Relaxed structures: Fm-3m NaCl(110) on P42/mnm Bi2MgO6(110)

3 cells of NaCl(110) on 1 of Bi2MgO6(110), with [1-1-2] along [1-10]; the film is strained by +1.5% and +0.4% in the plane and −0.6% along its normal. The learned potential PET-MAD placed the film on the substrate, for up to three pairs of terminations. DFT then relaxed up to 6 Å on each side of the interface, with the rest of the substrate held and the rest of the film rigid, and the same atoms of each slab alone.

The interface (28 Bi, 30 Cl, 14 Mg, 30 Na and 84 O atoms), relaxed in r2SCAN+rVV10:
186
Lattice="6.825 0 0 0 9.7636 0 0 0 56" pbc="T T F"
O 3.411 0 6.532
O 3.395 3.241 6.636
O 3.41 6.523 6.633
O 1.311 4.885 7.703
O 5.515 4.88 7.709
O 1.261 1.596 7.821
Bi 3.416 1.639 7.815
O 5.57 1.603 7.797
Mg 3.411 4.882 7.814
Bi 3.414 8.125 7.815
O 1.259 8.166 7.816
O 5.568 8.167 7.811
Mg 0 0.001 8.089
Bi 0.006 3.227 8.065
Bi 6.824 6.538 8.063
O 3.42 9.762 9.214
O 3.411 3.244 9.27
O 3.414 6.515 9.268
O 6.821 0 10.067
O 6.822 3.287 10.091
O 6.823 6.475 10.09
Mg 3.412 9.762 11.332
Bi 0 1.624 11.433
O 2.086 1.603 11.369
O 4.739 1.604 11.371
Bi 3.412 3.255 11.364
O 2.055 4.881 11.39
O 4.766 4.881 11.391
Mg 6.822 4.881 11.431
Bi 3.41 6.508 11.362
Bi 0 8.14 11.433
O 2.085 8.159 11.371
O 4.739 8.157 11.373
O 0 0 12.735
O 0 3.273 12.696
O 0 6.491 12.696
O 3.413 0 13.447
O 3.413 3.273 13.487
O 3.413 6.491 13.487
Mg 0 0 14.798
O 1.311 1.609 14.798
Bi 3.413 1.628 14.798
O 5.514 1.609 14.798
Bi 0 3.253 14.798
O 1.35 4.882 14.798
Mg 3.413 4.882 14.798
O 5.475 4.882 14.798
Bi 0 6.51 14.798
Bi 3.413 8.135 14.798
O 1.311 8.155 14.798
O 5.514 8.155 14.798
O 3.413 0 16.148
O 3.413 3.273 16.108
O 3.413 6.491 16.108
O 0 0 16.86
O 0 3.273 16.899
O 0 6.491 16.899
Mg 3.413 0 18.21
Bi 0 1.628 18.21
O 2.102 1.609 18.21
O 4.723 1.609 18.21
Bi 3.413 3.253 18.21
Mg 0 4.882 18.21
O 2.062 4.882 18.21
O 4.763 4.882 18.21
Bi 3.413 6.51 18.21
Bi 0 8.135 18.21
O 2.102 8.155 18.21
O 4.723 8.155 18.21
O 0 3.273 19.521
O 0 6.491 19.521
O 0 0 19.56
O 3.413 0 20.273
O 3.413 3.273 20.312
O 3.413 6.491 20.312
Mg 0 0 21.622
O 1.311 1.609 21.622
Bi 3.413 1.628 21.622
O 5.514 1.609 21.622
Bi 0 3.253 21.622
O 1.35 4.882 21.622
Mg 3.413 4.882 21.622
O 5.475 4.882 21.622
Bi 0 6.51 21.622
Bi 3.413 8.135 21.622
O 1.311 8.155 21.622
O 5.514 8.155 21.622
O 3.413 3.273 22.933
O 3.413 6.491 22.933
O 3.413 0 22.973
O 0 0 23.685
O 0 3.273 23.724
O 0 6.491 23.724
Bi 0.004 1.633 25.006
O 2.097 1.609 25.01
Bi 3.403 3.262 25.03
Mg 0.004 4.886 25.05
O 2.063 4.894 25.011
O 4.765 4.881 25.047
Bi 0.008 8.128 25.011
O 2.096 8.155 25.008
O 4.74 8.155 25.033
Mg 3.414 0 25.07
O 4.735 1.623 25.059
Bi 3.417 6.516 25.05
O 0.019 0 26.335
O 0.071 3.26 26.367
O 0.01 6.511 26.382
O 3.342 3.275 27.106
O 3.385 6.527 27.132
O 3.364 9.75 27.149
Mg 6.779 9.76 28.286
O 5.524 1.606 28.397
Bi 0.003 3.228 28.447
O 5.482 4.863 28.444
Bi 3.419 1.662 28.479
Mg 3.43 4.889 28.455
Bi 6.782 6.536 28.473
O 1.24 8.187 28.542
O 1.253 1.55 28.65
Bi 3.359 8.127 28.565
O 5.504 8.183 28.551
O 1.325 4.896 28.655
O 3.446 0.059 29.836
O 3.281 3.215 29.78
O 3.438 6.519 29.803
Cl 6.633 3.097 31.038
Na 2.252 4.876 31.114
Cl 6.792 6.517 31.094
Na 1.899 1.393 31.205
Na 4.374 7.488 31.778
Cl 2.219 8.854 32.336
Cl 3.509 5.441 33.581
Na 5.841 3.814 33.76
Cl 1.371 2.293 33.881
Cl 5.677 8.727 33.922
Na 1.127 7.214 33.96
Na 3.477 0.506 34.132
Na 0.123 0.6 35.735
Cl 0.076 5.454 35.728
Cl 4.696 2.274 35.764
Na 2.409 3.89 35.764
Na 4.613 7.081 35.776
Cl 2.347 8.684 35.961
Na 3.511 0.587 37.777
Cl 1.236 2.214 37.777
Na 5.786 3.841 37.777
Cl 3.511 5.468 37.777
Na 1.236 7.096 37.777
Cl 5.786 8.723 37.777
Na 0.099 0.587 39.727
Cl 4.649 2.214 39.727
Na 2.374 3.841 39.727
Cl 0.099 5.468 39.727
Na 4.649 7.096 39.727
Cl 2.374 8.723 39.727
Na 3.511 0.587 41.678
Cl 1.236 2.214 41.678
Na 5.786 3.841 41.678
Cl 3.511 5.468 41.678
Na 1.236 7.096 41.678
Cl 5.786 8.723 41.678
Na 0.099 0.587 43.628
Cl 4.649 2.214 43.628
Na 2.374 3.841 43.628
Cl 0.099 5.468 43.628
Na 4.649 7.096 43.628
Cl 2.374 8.723 43.628
Na 3.51 0.586 45.548
Na 5.785 3.841 45.548
Na 1.235 7.096 45.548
Cl 1.238 2.214 45.593
Cl 3.513 5.468 45.593
Cl 5.788 8.723 45.593
Cl 4.654 2.213 47.509
Cl 0.104 5.468 47.509
Cl 2.379 8.722 47.509
Na 0.108 0.589 47.603
Na 2.383 3.844 47.603
Na 4.658 7.098 47.603
Na 3.514 0.584 49.301
Na 5.789 3.838 49.301
Na 1.24 7.093 49.301
Cl 1.246 2.214 49.497
Cl 3.521 5.468 49.497
Cl 5.796 8.723 49.497

The strained slab of Fm-3m NaCl(110) alone (30 Cl and 30 Na atoms), relaxed in r2SCAN+rVV10:
60
Lattice="6.825 0 0 0 9.7636 0 0 0 30.72" pbc="T T F"
Cl 4.665 2.247 6.568
Cl 0.114 5.499 6.568
Cl 2.391 8.754 6.562
Na 0.106 0.623 6.76
Na 2.381 3.877 6.761
Na 4.661 7.126 6.758
Na 3.524 0.617 8.45
Na 5.801 3.873 8.458
Na 1.251 7.132 8.454
Cl 1.252 2.245 8.556
Cl 3.525 5.503 8.558
Cl 5.799 8.756 8.555
Na 0.112 0.617 10.518
Cl 4.662 2.245 10.474
Na 2.389 3.872 10.518
Cl 0.112 5.499 10.477
Na 4.663 7.125 10.516
Cl 2.386 8.755 10.473
Na 3.523 0.618 12.437
Cl 1.248 2.245 12.437
Na 5.798 3.872 12.437
Cl 3.523 5.5 12.437
Na 1.248 7.127 12.437
Cl 5.798 8.754 12.437
Na 0.111 0.618 14.387
Cl 4.661 2.245 14.387
Na 2.386 3.872 14.387
Cl 0.111 5.5 14.387
Na 4.661 7.127 14.387
Cl 2.386 8.754 14.387
Na 3.523 0.618 16.338
Cl 1.248 2.245 16.338
Na 5.798 3.872 16.338
Cl 3.523 5.5 16.338
Na 1.248 7.127 16.338
Cl 5.798 8.754 16.338
Na 0.111 0.618 18.288
Cl 4.661 2.245 18.288
Na 2.386 3.872 18.288
Cl 0.111 5.5 18.288
Na 4.661 7.127 18.288
Cl 2.386 8.754 18.288
Na 3.523 0.617 20.208
Na 5.798 3.872 20.208
Na 1.248 7.126 20.208
Cl 1.251 2.245 20.254
Cl 3.526 5.499 20.254
Cl 5.801 8.754 20.254
Cl 4.666 2.244 22.17
Cl 0.116 5.499 22.17
Cl 2.391 8.753 22.17
Na 0.12 0.62 22.264
Na 2.395 3.874 22.264
Na 4.67 7.129 22.264
Na 3.527 0.615 23.961
Na 5.802 3.869 23.961
Na 1.252 7.124 23.961
Cl 1.258 2.245 24.158
Cl 3.533 5.499 24.158
Cl 5.808 8.754 24.158
